Relaxed surfaces of Cu2CdSnTeS3 (Cm)

Miller indices refer to the conventional cell with roughly a = 8.1 Å, b = 8.1 Å, c = 6.9 Å, beta = 125.4°. A slab's termination, or an adsorbate's site, needn't be the most stable one. Unless it was free, the lattice is the bulk crystal's, which may come from another functional.

A (001) slab (3 Cd, 6 Cu, 9 S, 3 Sn and 3 Te atoms), relaxed in r2SCAN+rVV10 with the first 14 atoms held:
24
Lattice="5.7134 0 0 -0.013 5.7134 0 0 0 31.2147" pbc="T T F"
S 2.805 2.902 11.399
Te 5.692 0.021 11.513
Cu 1.515 1.642 12.802
Cu 4.062 4.195 12.802
S 2.861 0.117 13.911
S 5.59 2.852 13.911
Sn 4.275 1.435 15.439
Cd 1.253 4.45 15.356
S 5.605 0.108 17.011
Te 2.765 2.941 17.125
Cu 1.148 1.401 18.413
Cu 4.302 4.562 18.413
S 2.677 0.058 19.522
S 5.648 3.037 19.522
Cu 1.483 1.358 8.215
S 0.065 2.942 8.265
S 2.893 5.493 8.271
Cd 4.179 1.519 9.708
Sn 1.468 4.225 9.817
Cd 4.183 1.53 20.996
Sn 1.361 4.345 21.041
S 2.889 3.143 22.505
Cu 1.436 1.628 22.78
Te 5.472 5.615 22.913

A (010) slab (3 Cd, 6 Cu, 9 S, 3 Sn and 3 Te atoms), relaxed in r2SCAN+rVV10:
24
Lattice="6.8652 0 0 -2.2052 6.6121 0 0 0 26.3144" pbc="T T F"
S 4.551 4.241 7.045
Cu 2.656 3.963 7.926
Te 6.007 0.679 8.755
Sn 5.493 3.362 9.026
S 1 4.115 9.244
Cd 1.348 6.55 9.625
Cu 2.309 3.277 10.927
S 4.395 4.237 11.065
S 1.975 1.006 11.224
Cu 4.464 6.593 11.173
Sn 3.272 0.184 13.157
S 5.689 0.715 13.157
Cd 5.476 3.272 13.157
Te 1.263 4.08 13.157
S 1.975 1.006 15.091
Cu 4.464 6.593 15.142
S 4.395 4.237 15.249
Cu 2.309 3.277 15.387
Cd 1.348 6.55 16.689
S 1 4.115 17.07
Sn 5.493 3.362 17.289
Te 6.007 0.679 17.559
Cu 2.656 3.963 18.388
S 4.551 4.241 19.27

A (001) slab (3 Cd, 6 Cu, 9 S, 3 Sn and 3 Te atoms), relaxed in r2SCAN+rVV10 with the first 8 atoms held:
24
Lattice="5.7134 0 0 -0.013 5.7134 0 0 0 29.6432" pbc="T T F"
S 5.605 0.108 12.802
Te 2.765 2.941 12.915
Cu 1.148 1.401 14.204
Cu 4.302 4.562 14.204
S 2.677 0.058 15.313
S 5.648 3.037 15.313
Cd 4.053 1.657 16.758
Sn 1.348 4.355 16.842
Te 0.553 5.149 7.261
S 2.284 3.422 7.503
Cu 1.484 1.544 8.503
Cu 4.16 4.226 8.503
S 2.942 0.145 9.697
S 5.562 2.771 9.697
Cd 1.262 4.441 11.082
Sn 4.272 1.438 11.257
S 2.682 3.025 18.416
Te 5.56 0.153 18.522
Cu 1.433 1.729 19.849
Cu 3.974 4.277 19.849
S 2.834 0.228 20.955
S 5.479 2.879 20.955
Cd 0.587 5.115 21.821
Sn 4.366 1.345 22.659

A (100) slab (4 Cd, 8 Cu, 12 S, 4 Sn and 4 Te atoms), relaxed in r2SCAN+rVV10 with the first 16 atoms held:
32
Lattice="6.8652 0 0 0 8.0707 0 0 0 25.319" pbc="T T F"
Cu 2.344 2.232 10.496
Cu 2.344 5.838 10.496
Cd 5.512 0 10.558
Sn 5.71 4.035 10.693
Te 1.324 0 11.285
S 1.211 4.035 11.323
S 4.42 2.104 11.517
S 4.42 5.967 11.517
Cu 4.674 1.803 13.802
Cu 4.674 6.268 13.802
Cd 0.977 4.035 13.864
Sn 1.174 0 13.999
S 3.541 0 14.629
Te 3.654 4.035 14.591
S 6.75 1.932 14.823
S 6.75 6.139 14.823
Sn 3.249 0 6.774
Cu 6.824 1.723 7.944
Cd 3.05 4.035 7.941
Te 5.803 4.035 7.867
Cu 6.824 6.347 7.944
S 5.49 0 8.004
S 2.127 1.806 8.235
S 2.127 6.264 8.235
Cu 0.11 2.224 17.162
Cu 0.11 5.847 17.162
Cd 3.53 0 17.286
Sn 3.543 4.035 17.349
S 2.248 2.097 18.004
S 5.902 4.035 17.996
S 2.248 5.974 18.004
Te 6.133 0 18.202

A (20-1) slab (3 Cd, 6 Cu, 9 S, 3 Sn and 3 Te atoms), relaxed in r2SCAN+rVV10 with the first 8 atoms held:
24
Lattice="6.9125 0 0 -2.2009 6.5527 0 0 0 24.6097" pbc="T T F"
S 5.786 0.81 11.235
Cu 1.065 1.455 11.234
Cu 3.671 5.08 11.234
Te 1.321 4.02 11.271
Cd 4.417 1.794 13.15
S 2.014 0.931 13.282
S 4.47 4.347 13.282
Sn -0.074 5.024 13.376
S 1.162 4.135 6.828
Te 6.007 0.651 7.104
Cu 1.215 2.209 7.819
Cu 3.004 4.698 7.819
Cd 0.016 4.959 8.866
Sn 4.634 1.638 9.23
S 2.247 0.948 9.329
S 4.528 4.121 9.329
Cu 1.206 1.829 15.269
S 1.145 4.147 15.333
Cu 3.362 4.827 15.269
Te 5.746 0.838 15.394
Cd -0.525 5.347 16.909
S 2.036 1.205 17.29
S 4.218 4.239 17.29
Sn 4.435 1.781 17.773
